Relaxed crystal structures

Ca(OH)2 (P-3m1), relaxed in r2SCAN:
{"group": "P-3m1", "cell": {"a": 3.584, "c": 4.837}, "sites": [["Ca", "1a", 0, 0, 0], ["O", "2d", "1/3", "2/3", 0.2363], ["H", "2d", "1/3", "2/3", 0.4353]]}

Sr2CaTeO6 (P21/c), relaxed in r2SCAN:
{"group": "P2_1/n", "cell": {"a": 5.795, "b": 5.858, "c": 8.218, "beta": 89.78}, "sites": [["Te", "2c", 0, 0.5, 0], ["Ca", "2b", 0.5, 0, 0], ["Sr", "4e", 0.9918, 0.0361, 0.2501], ["O", "4e", 0.0765, 0.4773, 0.2277], ["O", "4e", 0.7351, 0.3073, 0.0379], ["O", "4e", 0.1883, 0.2342, 0.9565]]}

Ca3TeO6 (P21/c), relaxed in PBEsol:
{"group": "P2_1/n", "cell": {"a": 5.551, "b": 5.799, "c": 8.007, "beta": 90.33}, "sites": [["Te", "2c", 0, 0.5, 0], ["Ca", "2b", 0.5, 0, 0], ["Ca", "4e", 0.9836, 0.0547, 0.2558], ["O", "4e", 0.1152, 0.4432, 0.2259], ["O", "4e", 0.7163, 0.3207, 0.0497], ["O", "4e", 0.1713, 0.2246, 0.928]]}
